Relaxed point defects in Hf2AsSb (Amm2)

Each is one defect in a periodic cell, named by the atoms that it adds and removes. Nearby atoms may have rearranged, and its site needn't be the most stable one. Unless it was free, the lattice is the bulk crystal's, which may come from another functional.

One interstitial O atom (As15Hf30OSb15, net moment 2 μB), relaxed in r2SCAN with the lattice free:
61
Lattice="0 0 10.1763 0 -9.273 -5.0881 13.5339 0 0" pbc="T T T"
Sb 6.77 -9.265 -3.365
As 0.003 -3.694 -1.616
As 0.003 -7.418 -1.537
Sb 3.977 -7.418 -1.483
Sb 9.564 -7.418 -1.483
Sb 3.981 -3.696 -1.484
Sb 9.56 -3.696 -1.484
Hf 6.77 -7.418 -1.191
Hf 6.77 -3.706 -1.194
Hf 1.834 -5.555 -0.743
Hf 11.707 -5.555 -0.743
Hf 1.826 -1.839 -0.732
Hf 11.715 -1.839 -0.732
Hf 4.713 -9.271 0.733
Hf 8.827 -9.271 0.733
Hf 4.713 -5.565 0.733
Hf 8.827 -5.565 0.733
Hf 4.725 -1.853 0.732
Hf 8.816 -1.853 0.732
Hf 0.003 -7.418 1.319
As 2.62 -7.418 1.331
As 10.92 -7.418 1.331
Hf 0.003 -3.679 1.316
As 2.626 -3.704 1.338
As 10.914 -3.704 1.338
Hf 0.003 -0.066 1.363
As 2.648 -0.035 1.355
As 10.893 -0.035 1.355
Sb 6.77 -7.418 1.721
Sb 6.77 -3.715 1.722
As 0.003 -5.492 3.318
As 0.003 -1.87 3.472
Sb 3.97 -9.269 3.604
Sb 9.57 -9.269 3.604
Sb 3.97 -5.568 3.604
Sb 9.57 -5.568 3.604
Sb 3.981 -1.867 3.604
Sb 9.56 -1.867 3.604
Hf 6.77 -9.264 3.898
Hf 6.77 -5.573 3.898
Hf 6.77 -1.858 3.894
Hf 1.764 -7.418 4.304
Hf 11.777 -7.418 4.304
Hf 1.834 -0.009 4.345
Hf 11.707 -0.009 4.345
Hf 1.826 -3.724 4.356
Hf 11.715 -3.724 4.356
O 0.003 -7.418 5.609
Hf 4.692 -7.418 5.823
Hf 8.849 -7.418 5.823
Hf 4.725 -3.71 5.82
Hf 8.816 -3.71 5.82
As 2.648 -5.528 6.444
As 10.893 -5.528 6.444
Hf 0.003 -1.884 6.405
As 2.626 -1.86 6.426
As 10.914 -1.86 6.426
Hf 0.003 -5.497 6.451
Sb 6.77 -5.571 6.812
Sb 6.77 -1.848 6.81
As 0.003 -0.071 8.406
